Relaxed structures from a DFT study of randomly placed Zr vacancies in ZrSi2 (Cmcm); 11.8 per 100 lattice sites, or 35% of the Zr sites

They can include metastable forms, forms that only their symmetry keeps from distorting, and reference structures, such as a clean host or a free molecule. Many lattices were held, and may come from another functional. Learned potentials proposed many of the starting structures, and made any amorphous part.

A periodic cell (136 Si and 44 Zr atoms), relaxed in PBEsol with the lattice free:
180
Lattice="0.0441 -13.9203 -0.0085 3.5386 -0.0177 -14.4584 14.3529 -0.0411 3.6646" pbc="T T T"
Si 5.828 -0.96 -13.655
Zr 3.701 -12.532 -13.582
Si 5.5 -10.474 -13.588
Zr 5.199 -5.799 -13.468
Si 3.551 -3.609 -13.503
Si 3.469 -8.191 -13.362
Si 7.032 -7.961 -13.385
Si 7.311 -4.011 -13.414
Si 8.455 -12.798 -11.954
Si 5.893 -13.032 -11.856
Si 10.893 -10.458 -11.857
Si 3.625 -10.258 -11.916
Zr 10.421 -1.418 -11.902
Si 12.388 -13.346 -11.84
Si 7.147 -10.366 -11.819
Zr 9.069 -8.463 -11.835
Si 7.478 -6.156 -11.831
Si 10.342 -5.918 -11.758
Si 5.427 -3.547 -11.795
Si 12.513 -3.288 -11.756
Zr 3.715 -1.413 -11.813
Si 3.452 -6.58 -11.627
Si 8.974 -3.847 -11.617
Si 13.907 -7.302 -11.179
Zr 3.7 -12.429 -10.114
Si 5.453 -10.316 -10.098
Si 7.081 -7.82 -10.118
Si 10.907 -7.619 -10.127
Si 8.559 -0.851 -10.118
Si 5.72 -0.698 -10.07
Zr 10.681 -12.575 -10.037
Zr 14.302 -12.619 -9.973
Si 8.94 -10.56 -10.019
Si 16.136 -10.611 -10.049
Si 12.545 -10.452 -10.014
Zr 5.394 -5.638 -9.978
Si 3.636 -3.515 -9.966
Si 15.986 -1.108 -10.025
Si 12.409 -1.045 -9.978
Zr 12.443 -5.395 -9.948
Si 7.27 -3.68 -9.876
Si 14.351 -3.46 -9.899
Si 3.051 -8.123 -9.831
Zr 15.963 -5.739 -9.821
Si 10.741 -3.103 -9.777
Si 15.309 -8.433 -9.685
Si 10.207 -5.901 -8.356
Si 8.861 -13.275 -8.275
Zr 9.021 -8.389 -8.29
Zr 12.717 -8.295 -8.258
Si 7.566 -5.98 -8.281
Si 12.479 -13.327 -8.169
Si 16.183 -13.295 -8.192
Si 5.505 -12.957 -8.217
Si 7.216 -10.549 -8.215
Si 10.825 -10.453 -8.212
Si 14.425 -10.418 -8.184
Zr 5.406 -8.441 -8.156
Si 3.547 -6.409 -8.165
Zr 3.692 -1.395 -8.209
Si 2.051 -12.978 -8.094
Si 3.615 -10.589 -8.079
Si 5.362 -3.577 -8.126
Si 16.163 -3.553 -8.062
Si 9.085 -3.615 -8.033
Si 12.506 -3.604 -7.952
Zr 7.151 -1.558 -7.997
Zr 14.32 -1.51 -8.032
Si 13.962 -5.85 -7.817
Si 10.797 -7.324 -6.492
Zr 10.74 -12.549 -6.351
Si 9.01 -10.415 -6.431
Si 12.562 -10.397 -6.403
Si 1.82 -10.259 -6.438
Si 16.216 -10.307 -6.392
Si 7.292 -7.607 -6.442
Si 9.087 -0.832 -6.378
Si 1.872 -0.701 -6.365
Zr 7.305 -12.526 -6.319
Zr 14.382 -12.486 -6.311
Si 5.424 -10.51 -6.346
Si 3.509 -7.828 -6.31
Si 14.526 -7.779 -6.279
Zr 1.744 -5.606 -6.325
Zr 5.393 -5.615 -6.335
Si 3.613 -3.507 -6.338
Si 12.392 -0.864 -6.315
Si 16.172 -0.762 -6.263
Si 5.329 -0.527 -6.309
Zr 16.128 -5.58 -6.235
Si 7.226 -3.606 -6.208
Si 10.762 -3.56 -6.209
Si 14.305 -3.59 -6.209
Si 10.749 -5.692 -4.742
Si 1.982 -13.046 -4.616
Si 3.614 -10.5 -4.586
Si 10.801 -10.531 -4.584
Zr 9.046 -8.368 -4.621
Si 7.4 -6.109 -4.598
Si 7.253 -10.502 -4.547
Si 14.402 -10.293 -4.545
Zr 5.484 -8.383 -4.533
Zr 12.432 -8.328 -4.518
Si 14.154 -6.18 -4.506
Si 1.815 -3.602 -4.508
Si 5.419 -3.515 -4.484
Zr 3.602 -1.466 -4.492
Zr 7.205 -1.372 -4.457
Si 12.452 -13.153 -4.388
Si 5.63 -13.024 -4.375
Zr 1.747 -8.329 -4.423
Si 3.47 -6.04 -4.37
Si 8.954 -3.551 -4.429
Si 12.528 -3.609 -4.396
Si 16.157 -3.51 -4.435
Zr 10.695 -1.434 -4.398
Zr 14.296 -1.445 -4.438
Si 9.009 -12.782 -4.187
Si 9.07 -10.456 -2.766
Si 12.578 -10.495 -2.757
Zr 3.684 -12.463 -2.749
Zr 14.412 -12.495 -2.72
Si 5.512 -10.482 -2.734
Si 1.841 -10.446 -2.728
Si 14.393 -7.838 -2.733
Si 3.661 -7.726 -2.67
Zr 5.511 -5.609 -2.696
Si 3.535 -3.648 -2.685
Zr 9.018 -5.515 -2.594
Si 14.314 -3.549 -2.613
Si 7.198 -3.436 -2.639
Si 1.957 -0.702 -2.602
Si 5.304 -0.694 -2.572
Si 10.473 -7.9 -2.496
Si 7.392 -7.737 -2.544
Zr 12.414 -5.604 -2.516
Si 10.753 -3.372 -2.501
Si 12.365 -0.909 -2.472
Si 8.964 -0.517 -2.461
Si 10.801 -10.695 -1.071
Si 12.405 -13.041 -0.985
Si 7.376 -10.614 -1.016
Si 3.669 -10.501 -0.921
Si 14.356 -10.476 -0.881
Zr 1.811 -8.369 -0.91
Zr 12.488 -8.438 -0.871
Si 1.8 -3.773 -0.94
Si 2.104 -13.03 -0.789
Si 5.662 -12.938 -0.768
Zr 5.495 -8.467 -0.801
Si 5.341 -3.651 -0.788
Zr 14.43 -1.492 -0.802
Si 8.368 -12.929 -0.665
Si 3.74 -6.235 -0.737
Si 12.537 -3.54 -0.748
Si 8.999 -3.424 -0.703
Zr 7.012 -1.455 -0.731
Si 10.557 -6.427 -0.611
Si 14.259 -6.2 -0.635
Si 7.19 -5.641 -0.547
Si 9.034 -10.308 0.847
Si 12.315 -0.93 0.808
Zr 14.399 -12.587 0.937
Zr 10.721 -12.538 0.925
Si 5.484 -10.823 0.89
Si 7.439 -7.45 0.927
Si 9.116 -0.937 0.86
Si 4.737 -0.684 0.871
Si 12.59 -10.408 0.997
Si 14.392 -3.735 0.958
Si 7.174 -3.632 0.983
Si 10.826 -2.939 1.027
Si 9.785 -8.013 1.076
Si 14.067 -7.852 1.173
Si 14.319 -5.814 2.443
Si 12.562 -13.407 2.711
Si 10.758 -10.463 2.687
Si 14.406 -10.453 2.698
Si 12.565 -3.669 2.727
Zr 14.459 -1.581 2.772

A periodic cell (136 Si and 44 Zr atoms), relaxed in PBEsol with the lattice free:
180
Lattice="3.6298 -0.0533 -14.6504 14.3397 -0.0817 3.6172 0.0833 -13.664 3.6183" pbc="T T T"
Si 5.553 -1.12 -13.646
Zr 5.469 -8.24 -11.977
Zr 10.837 -1.421 -11.967
Si 3.622 -5.991 -11.868
Si 5.361 -3.584 -11.927
Si 8.97 -3.345 -11.907
Zr 3.519 -1.556 -11.942
Si 7.131 -6.173 -11.759
Si 3.522 -4.043 -10.343
Si 7.091 -3.381 -10.312
Si 15.955 -0.97 -10.256
Si 10.946 -3.559 -10.167
Si 14.324 -3.562 -10.216
Si 12.698 -0.873 -10.25
Zr 7.273 -12.366 -10.145
Zr 3.671 -12.333 -10.1
Si 9.164 -10.314 -10.054
Si 5.499 -10.211 -10.092
Si 10.873 -7.668 -10.068
Zr 8.957 -5.467 -10.088
Si 3.967 -7.538 -9.959
Si 8.908 -1.068 -10.003
Si 5.258 -1.03 -9.992
Si 7.41 -8.119 -9.873
Si 12.696 -12.626 -8.454
Si 14.199 -5.997 -8.475
Si 4.202 -5.596 -8.402
Si 6.555 -4.827 -8.402
Si 12.574 -3.717 -8.385
Si 9.365 -3.12 -8.363
Si 5.511 -13.199 -8.283
Si 9.141 -13.004 -8.342
Si 10.891 -10.491 -8.331
Si 14.419 -10.423 -8.265
Si 7.332 -10.255 -8.341
Si 17.982 -10.343 -8.317
Si 3.762 -10.165 -8.278
Zr 16.227 -8.222 -8.262
Si 16.079 -3.804 -8.34
Zr 14.38 -1.623 -8.288
Zr 12.611 -8.295 -8.128
Si 10.458 -6.323 -8.079
Zr 6.988 -1.839 -8.114
Si 7.913 -6.84 -7.91
Si 4.216 -2.967 -7.088
Si 10.487 -8.156 -6.57
Zr 7.248 -12.423 -6.491
Si 9.063 -10.289 -6.493
Si 5.576 -10.178 -6.512
Si 4.167 -7.202 -6.46
Si 10.787 -3.376 -6.467
Zr 10.82 -12.418 -6.379
Zr 3.716 -12.293 -6.412
Si 16.246 -10.264 -6.42
Si 14.522 -7.347 -6.416
Zr 12.495 -5.497 -6.429
Zr 2.194 -5.027 -6.449
Si 12.562 -1.333 -6.357
Si 8.958 -0.898 -6.396
Zr 14.417 -12.348 -6.331
Si 12.641 -10.317 -6.338
Si 14.404 -3.433 -6.323
Si 16.125 -1.057 -6.303
Si 5.261 -0.817 -6.308
Si 6.489 -7.912 -6.211
Si 7.086 -3.996 -6.192
Si 10.332 -6.11 -4.989
Si 16.502 -3.163 -4.934
Si 7.827 -5.815 -4.756
Zr 2.043 -8 -4.704
Si 14.555 -5.682 -4.669
Si 12.549 -13.337 -4.552
Si 16.246 -13.151 -4.616
Si 5.531 -13.082 -4.56
Si 10.81 -10.323 -4.564
Si 14.473 -10.192 -4.587
Si 3.777 -10.15 -4.595
Zr 8.77 -8.329 -4.571
Zr 12.585 -8.124 -4.642
Zr 16.387 -8.089 -4.568
Zr 3.458 -1.77 -4.578
Zr 7.142 -1.674 -4.561
Si 8.843 -12.932 -4.481
Si 7.217 -10.629 -4.491
Si 5.312 -3.858 -4.532
Si 9.026 -3.741 -4.457
Si 12.653 -3.604 -4.488
Si 3.897 -5.789 -4.431
Zr 10.698 -1.594 -4.43
Si 1.733 -3.8 -4.144
Si 4.17 -7.761 -3.047
Si 6.797 -7.356 -3.049
Si 10.685 -7.397 -2.942
Si 1.541 -0.964 -2.865
Zr 14.433 -12.367 -2.808
Zr 3.656 -12.318 -2.762
Si 5.536 -10.368 -2.764
Si 8.99 -10.402 -2.783
Si 1.921 -10.158 -2.844
Si 12.633 -10.241 -2.817
Si 16.275 -10.25 -2.791
Si 14.481 -7.19 -2.843
Si 14.395 -3.311 -2.849
Si 15.607 -1.146 -2.804
Si 5.408 -0.679 -2.829
Si 8.812 -0.508 -2.775
Zr 10.82 -12.413 -2.727
Si 7.094 -3.847 -2.67
Si 10.789 -3.767 -2.696
Si 12.913 -0.988 -2.674
Si 3.607 -3.806 -2.564
Si 10.725 -5.768 -1.242
Zr 8.886 -8.169 -1.133
Zr 2.044 -8.082 -1.085
Zr 12.578 -8.066 -1.118
Si 3.835 -5.896 -1.092
Si 7.144 -5.837 -1.115
Zr 10.73 -1.475 -1.111
Si 12.665 -13.261 -0.971
Si 1.774 -13.123 -1.028
Si 8.628 -12.762 -1.039
Si 5.835 -12.743 -1.005
Si 3.673 -10.258 -0.955
Si 10.836 -10.204 -1.035
Si 14.455 -10.164 -1.037
Si 1.701 -3.558 -0.963
Si 8.969 -3.519 -0.976
Si 12.651 -3.542 -1.031
Zr 3.558 -1.486 -1.034
Si 16.161 -13.198 -0.918
Si 7.262 -10.523 -0.904
Zr 5.548 -8.248 -0.853
Si 14.517 -5.838 -0.899
Zr 7.168 -1.448 -0.93
Si 5.384 -3.552 -0.824
Zr 3.648 -12.363 0.805
Zr 10.801 -12.211 0.786
Zr 14.362 -12.225 0.84
Si 1.887 -10.21 0.808
Si 12.619 -10.078 0.803
Si 14.403 -7.604 0.787
Zr 1.857 -5.504 0.848
Zr 8.999 -5.5 0.808
Si 10.782 -3.353 0.843
Si 5.494 -10.387 0.906
Si 9.059 -10.045 0.871
Si 3.709 -7.54 0.898
Zr 12.413 -5.566 0.887
Si 7.234 -3.431 0.939
Si 14.252 -3.443 0.898
Si 12.389 -0.953 0.892
Si 5.295 -0.818 0.891
Si 9.112 -0.53 0.868
Si 10.717 -7.943 0.999
Si 3.608 -3.344 0.972
Si 7.426 -7.637 1.059
Zr 5.474 -5.481 1.066
Si 14.505 -5.966 2.489
Si 3.626 -10.307 2.646
Si 9.101 -3.283 2.633
Si 1.847 -13.019 2.683
Si 12.465 -12.974 2.719
Si 5.796 -12.738 2.696
Si 8.652 -12.633 2.691
Si 7.388 -10.405 2.656
Si 14.358 -10.058 2.656
Si 10.862 -10.044 2.658
Zr 5.483 -8.313 2.705
Si 12.444 -3.456 2.688
Zr 14.293 -1.482 2.748
Si 10.467 -6.263 2.776
Si 7.511 -5.907 2.954
Si 14.255 -7.811 4.276
Zr 12.511 -5.647 4.346
Zr 14.366 -12.301 4.473
Si 9.092 -10.159 4.5
Si 12.538 -10.188 4.499
Si 10.649 -7.866 4.467
Si 14.28 -3.579 4.489
Si 12.349 -12.922 6.232

A periodic cell (136 Si and 44 Zr atoms), relaxed in PBEsol with the lattice free:
180
Lattice="3.5656 -0.0384 -14.5211 -14.3902 -0.0187 -3.662 -3.5875 13.8294 0.0386" pbc="T T T"
Zr -10.734 1.264 -17.339
Si -9.034 3.436 -17.222
Si -10.707 10.531 -17.2
Si -11.2 6.133 -17.086
Si -9.663 12.722 -16.93
Si -12.401 13.021 -16.667
Si -12.66 10.859 -15.613
Si -10.616 7.823 -15.504
Si -7.867 8.011 -15.506
Zr -7.27 12.258 -15.468
Si -1.965 0.629 -15.422
Si -5.307 0.666 -15.363
Si -10.862 3.303 -15.368
Si -7.16 3.593 -15.423
Zr -9.147 5.478 -15.425
Si -9.067 10.122 -15.36
Zr -3.623 12.267 -15.429
Si -3.587 2.949 -15.255
Si -5.39 10.083 -15.32
Si -9.223 1.21 -15.181
Si -3.696 7.596 -15.196
Si -0.425 5.855 -14.036
Si -12.621 13.127 -13.752
Zr 0.055 1.266 -13.714
Si -1.751 3.437 -13.723
Si -10.978 6.242 -13.667
Si -4.956 6.158 -13.725
Si -7.277 6.528 -13.72
Zr -12.602 8.445 -13.711
Si -14.418 10.498 -13.697
Si -10.782 10.563 -13.681
Si 0.001 10.615 -13.715
Si -9.136 12.837 -13.651
Zr -7.112 1.481 -13.559
Si -12.59 3.061 -13.637
Si -8.99 3.399 -13.624
Si 1.809 3.43 -13.582
Si -5.201 3.734 -13.591
Si -3.603 10.155 -13.621
Si -1.412 12.67 -13.604
Zr -1.615 8.289 -13.53
Si -5.61 12.997 -13.523
Si -7.226 10.699 -13.364
Si -11.762 1.116 -12.389
Si 0.403 7.259 -12.047
Si -3.802 7.432 -12.013
Si -10.606 7.917 -11.981
Si -5.181 0.636 -11.914
Si -1.824 1 -11.865
Si -7.273 7.899 -11.867
Si -5.402 10.193 -11.904
Zr -3.615 12.379 -11.902
Si 1.876 0.579 -11.839
Si -9.223 0.949 -11.812
Si -3.617 3.382 -11.756
Si -7.08 3.584 -11.772
Zr -1.74 5.368 -11.805
Zr -9.064 5.493 -11.839
Si -12.643 10.433 -11.832
Si -9.013 10.352 -11.79
Si -1.749 10.407 -11.836
Zr -14.487 12.535 -11.796
Si 0.047 3.138 -11.709
Si -10.699 3.25 -11.734
Zr -12.609 5.197 -11.737
Zr -10.919 12.513 -11.732
Si -1.45 12.637 -10.33
Si -3.77 5.849 -10.153
Si 0.273 5.886 -10.139
Si -7.07 6.073 -10.144
Zr -1.733 8.248 -10.145
Si -5.414 13.148 -10.091
Zr -7.148 1.387 -10.01
Si -12.623 2.886 -9.95
Si -1.742 3.276 -9.986
Si -9.005 3.38 -9.954
Si -5.394 3.526 -9.981
Si -14.42 6.117 -9.975
Si -10.832 6.246 -10.034
Zr -12.653 8.346 -10.047
Zr -5.406 8.317 -9.968
Si -3.567 10.37 -10.041
Si -14.416 10.515 -9.983
Si -7.196 10.568 -9.962
Si -8.855 12.958 -10.025
Zr -3.63 1.378 -9.931
Zr -9.01 8.394 -9.917
Si -10.847 10.446 -9.945
Si -12.846 13.143 -9.868
Si -1.411 0.997 -8.342
Si -3.542 7.518 -8.295
Si 0.046 7.499 -8.286
Zr -3.437 12.573 -8.335
Si -9.297 0.946 -8.239
Si -10.803 3.271 -8.157
Zr -1.768 5.33 -8.197
Zr -12.613 5.409 -8.181
Zr -9.037 5.492 -8.171
Si -7.204 7.639 -8.166
Si -1.798 10.376 -8.23
Si -12.676 10.479 -8.216
Si -5.297 10.461 -8.197
Zr -10.856 12.505 -8.171
Si -0.077 3.097 -8.089
Si -7.246 3.368 -8.098
Zr -5.41 5.426 -8.078
Si -10.871 7.744 -8.141
Si -14.618 7.833 -8.136
Si -8.969 10.458 -8.112
Si -5.327 0.81 -7.999
Si -3.636 3.256 -8.027
Zr -7.08 12.561 -8.048
Si -15.714 13.748 -7.884
Si 1.483 0.408 -6.481
Zr -1.784 8.334 -6.48
Si -13.029 12.688 -6.46
Si -14.491 6.343 -6.354
Zr -5.298 8.369 -6.402
Zr -12.707 8.457 -6.373
Si -7.103 10.423 -6.357
Si -3.517 10.59 -6.355
Si -14.477 10.665 -6.365
Zr -7.401 1.257 -6.278
Si -5.426 3.25 -6.296
Si -1.818 3.184 -6.276
Si -12.58 3.451 -6.265
Si -9.064 3.475 -6.262
Si -10.863 6.228 -6.275
Si -7.21 6.224 -6.272
Si -3.558 6.19 -6.31
Zr -9.025 8.392 -6.273
Si -10.798 10.578 -6.284
Si -16.934 12.417 -6.314
Si -9.107 12.924 -6.204
Si -4.898 13.147 -6.218
Zr -10.82 1.383 -6.112
Si -5.264 0.839 -4.662
Si -1.66 1.089 -4.723
Zr -7.006 12.452 -4.555
Si -9.134 0.067 -4.463
Si -3.628 3.261 -4.5
Si 0.005 3.298 -4.474
Si -14.379 3.403 -4.547
Si -7.249 3.415 -4.526
Zr -5.384 5.447 -4.528
Zr -1.829 5.402 -4.497
Zr -12.725 5.617 -4.457
Si -16.033 10.127 -4.457
Si -5.241 10.311 -4.466
Si -12.562 10.353 -4.45
Si -8.939 10.513 -4.544
Si -10.819 3.536 -4.441
Zr -8.989 5.592 -4.45
Si -6.963 7.837 -4.354
Si -14.871 7.85 -4.401
Si -11.086 7.894 -4.387
Si -3.483 7.908 -4.42
Si -1.805 10.137 -4.433
Si -16.154 13.754 -4.446
Si -10.751 10.496 -2.875
Si -9.1 12.881 -2.861
Zr -7.243 1.289 -2.82
Si -5.034 12.868 -2.795
Zr -3.524 1.24 -2.7
Zr -10.809 1.412 -2.678
Si -1.751 3.326 -2.674
Si -5.423 3.432 -2.671
Si -3.733 6.412 -2.659
Zr -9.049 8.331 -2.747
Si -7.13 10.268 -2.747
Zr 0.171 1.283 -2.632
Si -8.946 3.527 -2.636
Si -10.814 6.264 -2.578
Si -3.501 10.207 -2.645
Si -7.053 6.2 -2.54
Zr -1.835 5.443 -0.979
Si -5.355 10.114 -1.035
Si -1.646 0.42 -0.914
Si -3.581 3.387 -0.944
Si -3.161 7.894 -0.841
